Relaxed crystal structures

LuRu3B2 (P6/mmm), relaxed in PBE:
{"group": "P6/mmm", "cell": {"a": 5.477, "c": 3.012}, "sites": [["Lu", "1a", 0, 0, 0], ["Ru", "3g", 0.5, 0, 0.5], ["B", "2c", "1/3", "2/3", 0]]}

LuRu4B4 (P42/nmc), relaxed in PBE:
{"group": "P4_2/nmc", "origin": 1, "cell": {"a": 5.344, "c": 7.306}, "sites": [["Lu", "2b", 0, 0, 0.5], ["Ru", "8g", 0, 0.2451, 0.1397], ["B", "8g", 0, 0.3279, 0.8495]]}

LuTa3B6 (Amm2), relaxed in PBE:
{"group": "Amm2", "cell": {"a": 3.151, "b": 3.388, "c": 19.654}, "sites": [["Ta", "2a", 0, 0, 0], ["Lu", "2b", 0.5, 0, 0.1364], ["Ta", "2a", 0, 0, 0.2765], ["Ta", "2b", 0.5, 0, 0.4079], ["B", "2b", 0.5, 0, 0.538], ["B", "2a", 0, 0, 0.5872], ["B", "2a", 0, 0, 0.6855], ["B", "2b", 0.5, 0, 0.7309], ["B", "2b", 0.5, 0, 0.8216], ["B", "2a", 0, 0, 0.8712]]}

LuTa2B4 (Immm), relaxed in PBE:
{"group": "Immm", "cell": {"a": 3.16, "b": 3.432, "c": 14.35}, "sites": [["Lu", "2a", 0, 0, 0], ["Ta", "4j", 0.5, 0, 0.1863], ["B", "4i", 0, 0, 0.4327], ["B", "4j", 0.5, 0, 0.3642]]}

LuWB4 (Cmmm), relaxed in PBE:
{"group": "Cmmm", "cell": {"a": 7.359, "b": 9.416, "c": 3.581}, "sites": [["Lu", "4i", 0, 0.2995, 0], ["W", "4g", 0.1713, 0, 0], ["B", "4j", 0, 0.0931, 0.5], ["B", "4h", 0.3781, 0, 0.5], ["B", "8q", 0.2262, 0.1587, 0.5]]}

LuTa4B5 (Cmcm), relaxed in PBE:
{"group": "Cmcm", "cell": {"a": 3.306, "b": 47.615, "c": 3.152}, "sites": [["Lu", "4c", 0, 0.2163, 0.25], ["Ta", "4c", 0, 0.0267, 0.25], ["Ta", "4c", 0, 0.435, 0.25], ["Ta", "4c", 0, 0.6182, 0.25], ["Ta", "4c", 0, 0.8428, 0.25], ["B", "4c", 0, 0.4891, 0.25], ["B", "4c", 0, 0.0807, 0.25], ["B", "4c", 0, 0.8975, 0.25], ["B", "4c", 0, 0.6732, 0.25], ["B", "4c", 0, 0.3083, 0.25]]}

LuTa4B5 (Imma), relaxed in PBE:
{"group": "Imma", "cell": {"a": 3.303, "b": 3.15, "c": 48.182}, "sites": [["Lu", "4e", 0, 0.25, 0.2137], ["Ta", "4e", 0, 0.25, 0.0264], ["Ta", "4e", 0, 0.25, 0.5642], ["Ta", "4e", 0, 0.25, 0.3832], ["Ta", "4e", 0, 0.25, 0.8446], ["B", "4e", 0, 0.25, 0.5108], ["B", "4e", 0, 0.25, 0.0797], ["B", "4e", 0, 0.25, 0.8986], ["B", "4e", 0, 0.25, 0.3288], ["B", "4e", 0, 0.25, 0.6896]]}

LuTa3B5 (Cmcm), relaxed in PBE:
{"group": "Cmcm", "cell": {"a": 3.394, "b": 37.415, "c": 3.164}, "sites": [["Lu", "4c", 0, 0.6538, 0.25], ["Ta", "4c", 0, 0.0337, 0.25], ["Ta", "4c", 0, 0.4178, 0.25], ["Ta", "4c", 0, 0.2745, 0.25], ["B", "4c", 0, 0.4859, 0.25], ["B", "4c", 0, 0.1018, 0.25], ["B", "4c", 0, 0.8722, 0.25], ["B", "4c", 0, 0.8201, 0.25], ["B", "4c", 0, 0.206, 0.25]]}

LuTa4B4 (Immm), relaxed in PBE:
{"group": "Immm", "cell": {"a": 3.3, "b": 3.16, "c": 22.437}, "sites": [["Lu", "2a", 0, 0, 0], ["Ta", "4i", 0, 0, 0.4038], ["Ta", "4j", 0.5, 0, 0.2088], ["B", "4i", 0, 0, 0.1299], ["B", "4j", 0.5, 0, 0.325]]}
